Relaxed surfaces of Be3Zn3P4 (P-43m)

Miller indices refer to the conventional cell with roughly a = 5.3 Å. A slab's termination, or an adsorbate's site, needn't be the most stable one. Unless it was free, the lattice is the bulk crystal's, which may come from another functional.

A (211) slab (15 Be, 20 P and 15 Zn atoms), relaxed in r2SCAN with the first 17 atoms held:
50
Lattice="7.5773 0 0 0 9.2803 0 0 0 24.8769" pbc="T T F"
Be 1.894 1.547 11.345
Be 5.683 1.547 11.345
Zn 1.894 6.187 11.345
Zn 5.683 6.187 11.345
P 2.057 8.573 11.439
P 5.52 8.573 11.439
P 0 2.386 12.251
Zn 0 0 12.438
P 3.789 2.121 12.438
Be 0 4.64 12.438
Zn 1.894 3.093 13.532
Zn 5.683 3.093 13.532
Be 1.894 7.734 13.532
Be 5.683 7.734 13.532
P 1.732 5.48 13.626
P 5.846 5.48 13.626
P 3.789 8.573 14.438
P 0.989 5.555 7.264
P 6.472 5.647 7.473
Be 5.724 7.649 7.461
Be 1.674 7.513 7.573
Zn 1.919 0.614 7.725
P 3.703 8.292 7.966
P 7.487 8.761 7.969
Zn 3.981 1.32 8.757
Be 7.526 1.466 8.793
Be 1.695 4.506 9.038
Be 5.75 4.506 9.172
P 1.847 2.368 9.284
P 5.8 2.401 9.385
P 3.776 5.492 9.955
Be 3.751 7.744 10.13
Zn 0.01 7.802 10.176
P 7.576 5.216 10.36
Zn 3.791 4.563 12.237
Be 3.785 1.575 14.63
P 0.002 8.362 14.58
Zn 3.793 6.065 14.815
Zn 0.013 1.532 14.869
P 2.041 2.202 15.835
P 5.55 2.203 15.817
Zn 2.053 9.066 16.184
Zn 5.529 9.068 16.174
Be 0 7.36 16.454
Be 5.736 4.168 16.649
Be 1.848 4.167 16.66
P 3.793 5.205 17.048
P 0.003 5.281 16.985
Zn 2.09 6.833 17.288
Zn 5.485 6.841 17.287

A (211) slab (15 Be, 20 P and 15 Zn atoms), relaxed in r2SCAN with the first 20 atoms held:
50
Lattice="7.5773 0 0 0 9.2803 0 0 0 23.7832" pbc="T T F"
P 0 2.386 10.063
Zn 0 0 10.251
P 3.789 2.121 10.251
Be 0 4.64 10.251
Zn 1.894 3.093 11.345
Zn 5.683 3.093 11.345
Be 1.894 7.734 11.345
Be 5.683 7.734 11.345
P 1.732 5.48 11.439
P 5.846 5.48 11.439
P 3.789 8.573 12.251
Be 3.789 1.547 12.438
Zn 3.789 6.187 12.438
P 0 8.308 12.438
Zn 1.894 0 13.532
Zn 5.683 0 13.532
Be 1.894 4.64 13.532
Be 5.683 4.64 13.532
P 2.057 2.386 13.626
P 5.52 2.386 13.626
Zn 2.597 0.196 6.984
Zn 4.98 0.196 6.984
P 1.644 2.266 7.086
P 5.933 2.266 7.086
Be 1.852 4.335 7.409
Be 5.725 4.335 7.409
P 3.789 5.523 7.571
Zn 3.789 2.872 7.868
P 0 5.216 8.093
Be 3.789 7.78 8.184
Be 1.883 1.576 9.134
Be 5.694 1.576 9.134
Zn 1.927 6.186 9.121
Zn 5.651 6.186 9.121
P 1.998 8.539 9.242
P 5.58 8.539 9.242
Be 0 7.775 14.582
P 3.789 5.145 14.702
P 0 5.259 14.691
Zn 0 2.735 14.942
Be 3.789 2.917 14.86
Zn 1.951 6.281 15.562
Zn 5.626 6.281 15.562
P 1.619 8.506 15.831
P 5.959 8.506 15.831
Zn 3.789 9.237 15.761
Be 1.861 1.218 16.847
Be 5.716 1.218 16.847
P 3.789 2.064 16.85
P 0 2.05 17.132

A (321) slab (24 Be, 32 P and 24 Zn atoms), relaxed in r2SCAN with the first 30 atoms held:
80
Lattice="9.2803 0 0 3.0934 11.5745 0 0 0 24.9873" pbc="T T F"
Be 1.547 0.827 10.734
Zn 6.187 0.827 10.734
P 5.214 6.614 10.734
P 8.573 0.969 10.857
P 5.48 10.37 11.266
P 8.573 4.37 11.512
Be 1.547 4.547 11.45
Zn 6.187 4.547 11.45
Zn 3.093 10.334 11.45
Be 7.734 10.334 11.45
P 2.121 2.48 12.166
Zn 6.187 8.268 12.166
Be 10.827 8.268 12.166
P 8.573 8.41 12.289
P 2.386 6.236 12.698
P 5.48 0.236 12.944
Zn 3.093 0.413 12.882
Be 7.734 0.413 12.882
Be 4.64 6.201 12.882
Zn 9.28 6.201 12.882
Zn 3.093 4.134 13.598
Be 7.734 4.134 13.598
P 11.401 9.921 13.598
P 5.48 4.276 13.721
P 8.573 2.102 14.13
Be 1.547 2.067 14.314
Zn 6.187 2.067 14.314
Zn 3.093 7.854 14.314
Be 7.734 7.854 14.314
P 5.48 7.677 14.376
Zn 4.229 7.286 6.953
P 11.88 10.933 6.975
P 5.446 5.333 7.066
Zn 8.123 1.44 7.192
Zn 11.575 8.67 7.398
Be 7.571 5.353 7.496
P 8.448 3.497 7.906
Be 4.505 11.043 7.866
P 5.48 9.144 7.978
Zn 1.378 3.259 8.329
P 8.66 7.095 8.322
Be 7.621 8.988 8.385
Zn 6.196 6.934 8.618
P 2.349 1.197 8.69
Be 4.527 4.79 8.904
Be 4.435 1.025 8.954
Be 10.758 6.89 8.98
Zn 10.854 10.732 9.178
P 8.436 10.71 9.313
P 2.416 5.011 9.419
P 5.595 2.867 9.584
Be 7.914 2.926 9.922
Be 4.539 8.652 9.922
P 2.347 8.558 10.077
Zn 3.422 2.928 10.355
Zn 7.96 6.647 10.627
Zn 3.306 11.296 14.949
P 8.359 5.746 15.032
Be 7.69 11.381 14.966
Zn 10.742 5.917 15.145
P 2.436 0.283 15.232
P 8.586 9.481 15.605
P 2.305 3.699 15.79
Be 4.681 3.721 15.902
Be 10.764 9.486 15.884
Be 9.412 3.961 16.022
P 5.044 1.575 16.403
Be 4.576 8.035 16.389
Zn 8.371 1.71 16.521
P 2.374 7.632 16.555
Zn 9.504 11.364 16.791
Be 7.462 5.041 16.853
Be 4.647 10.694 16.903
Zn 3.342 5.602 16.964
Zn 7.093 9.19 17.232
P 11.732 11.04 17.211
P 5.455 5.11 17.472
Zn 6.33 3.012 17.757
P 8.595 3.565 17.929
P 5.122 9.099 18.12

A (210) slab (30 Be, 40 P and 30 Zn atoms), relaxed in r2SCAN with the first 34 atoms held:
100
Lattice="10.7159 0 0 0 11.9808 0 0 0 25.9208" pbc="T T F"
P 4.134 11.227 11.112
P 9.491 11.227 11.112
P 1.224 5.34 11.318
P 6.582 5.34 11.318
Zn 0 1.198 11.762
Zn 5.358 1.198 11.762
Be 0 7.188 11.762
Zn 2.679 7.188 11.762
Be 5.358 7.188 11.762
Zn 8.037 7.188 11.762
P 1.224 9.037 12.207
P 6.582 9.037 12.207
P 4.134 3.15 12.413
P 9.491 3.15 12.413
Be 2.679 4.792 12.96
Be 8.037 4.792 12.96
Be 0 10.783 12.96
Zn 2.679 10.783 12.96
Be 5.358 10.783 12.96
Zn 8.037 10.783 12.96
P 4.134 6.435 13.508
P 9.491 6.435 13.508
P 1.224 0.548 13.714
P 6.582 0.548 13.714
Be 0 2.396 14.158
Zn 2.679 2.396 14.158
Be 5.358 2.396 14.158
Zn 8.037 2.396 14.158
Zn 0 8.387 14.158
Zn 5.358 8.387 14.158
P 1.224 4.245 14.603
P 6.582 4.245 14.603
P 4.134 10.338 14.809
P 9.491 10.338 14.809
P 6.098 6.835 7.214
Zn 8.153 10.842 7.154
P 1.502 6.893 7.263
P 4.244 0.883 7.448
Be 5.146 5.04 7.415
P 9.424 0.663 7.518
Zn 0.092 5.273 7.649
Zn 2.798 11.257 7.768
Zn 7.886 7.883 8.193
Be 8.337 2.248 8.426
Be 5.307 8.378 8.439
Be 0.544 8.24 8.483
Be 3.079 2.131 8.653
P 6.713 9.983 8.692
P 9.421 3.964 8.788
P 4.021 4.118 8.807
P 1.227 10.183 8.907
Be 0.211 0.086 9.016
Be 5.138 0.306 9.234
Zn 2.408 5.992 9.263
Zn 8.045 0.021 9.404
Zn 5.297 6.08 9.461
Zn 8.243 5.651 9.648
P 1.246 1.859 9.799
P 6.596 1.899 9.805
P 9.469 7.852 9.916
P 4.043 7.991 10.059
Be 0.098 3.643 10.434
Be 8.135 9.513 10.41
Be 2.668 9.716 10.406
Be 5.326 3.653 10.534
Zn 2.722 1.283 11.548
Zn 8.034 1.366 11.702
Zn 2.676 8.219 14.219
Zn 8.08 8.301 14.373
Be 10.684 5.932 15.387
Be 2.777 0.072 15.511
Be 5.456 5.942 15.487
Be 8.026 11.85 15.515
P 9.401 1.593 15.862
P 4.111 1.733 16.005
P 1.238 7.686 16.116
P 6.604 7.725 16.122
Zn 2.885 3.933 16.273
Zn 10.655 3.504 16.46
Zn 2.687 9.564 16.517
Zn 7.766 3.593 16.658
Be 10.496 9.279 16.686
Be 5.569 9.499 16.905
P 6.585 11.382 17.014
P 9.379 5.467 17.114
P 4.063 5.62 17.133
P 1.355 11.583 17.229
Be 8.437 7.454 17.268
Be 5.902 1.344 17.438
Be 10.665 1.207 17.481
Be 2.979 7.337 17.495
Zn 2.529 1.702 17.728
Zn 8.156 10.308 18.153
Zn 5.45 4.312 18.272
P 4.066 8.921 18.402
Be 10.504 4.544 18.506
P 9.602 8.701 18.472
P 6.86 2.692 18.658
P 0.74 2.75 18.707
Zn 2.796 10.723 18.767

A (111) slab (24 Be, 32 P and 24 Zn atoms), relaxed in r2SCAN with the first 28 atoms held:
80
Lattice="7.5773 0 0 0 13.1243 0 0 0 26.3137" pbc="T T F"
Be 0 2.187 11.61
Be 1.894 5.468 11.61
Be 5.683 5.468 11.61
Be 3.789 8.75 11.61
Be 1.894 12.031 11.61
Be 5.683 12.031 11.61
P 0 4.375 12.184
P 3.789 10.937 12.184
P 1.732 1 12.45
P 5.846 1 12.45
P 3.789 4.563 12.45
P 2.057 7.562 12.45
P 5.52 7.562 12.45
P 0 11.125 12.45
Zn 3.789 0 13.157
Zn 1.894 3.281 13.157
Zn 5.683 3.281 13.157
Zn 0 6.562 13.157
Zn 1.894 9.843 13.157
Zn 5.683 9.843 13.157
Be 1.894 1.094 14.704
Be 5.683 1.094 14.704
Be 3.789 4.375 14.704
Be 1.894 7.656 14.704
Be 5.683 7.656 14.704
Be 0 10.937 14.704
P 0 0 15.278
P 3.789 6.562 15.278
Zn 6.734 2.687 6.438
Zn 5.818 0.541 7.118
Zn 7.51 4.483 7.82
Zn 3.855 6.598 8.781
Zn 0.137 13.109 8.943
Be 3.669 -0.001 8.964
P 3.796 2.21 8.977
P 7.561 8.808 9.011
Be 1.896 9.95 8.963
Be 5.647 3.369 9.091
Be 7.478 6.65 9.081
P 5.548 12.046 9.057
P 1.802 5.463 9.152
P 3.755 8.878 9.189
Be 5.659 9.855 9.231
P -0.001 2.3 9.349
Be 1.932 3.297 9.314
P 5.738 5.468 9.336
P 1.994 11.987 9.385
Zn 5.591 1.074 10.182
Zn 1.867 7.764 10.153
Zn 3.636 2.253 11.517
Zn 7.411 8.841 11.49
Zn 7.492 4.558 15.294
P 3.779 0.28 15.422
P 5.569 3.222 15.442
P 7.576 6.832 15.45
P 1.718 9.771 15.442
P 1.924 3.312 15.503
P 5.635 9.907 15.495
Zn 3.588 11.138 15.953
Zn 0.358 1.828 16.669
Zn 2.645 5.278 16.805
Zn 4.53 8.204 16.825
Zn 6.494 11.77 16.836
Be 5.358 2.958 17.518
Be 1.345 9.568 17.568
P 2.844 10.838 18.417
Be 4.093 12.494 18.549
Be 0.187 6.147 18.564
P 3.888 1.791 18.682
P 6.419 4.471 18.734
P 0.175 8.255 18.823
P 7.569 2.606 18.888
Be 2.104 3.044 18.896
P 4.08 9.077 18.929
P 2.257 5.228 19.072
P 6.052 11.801 19.069
Be 6.144 9.645 19.177
Zn 6.114 0.909 19.379
Zn 2.344 7.645 19.43
Zn 4.295 4.072 19.493
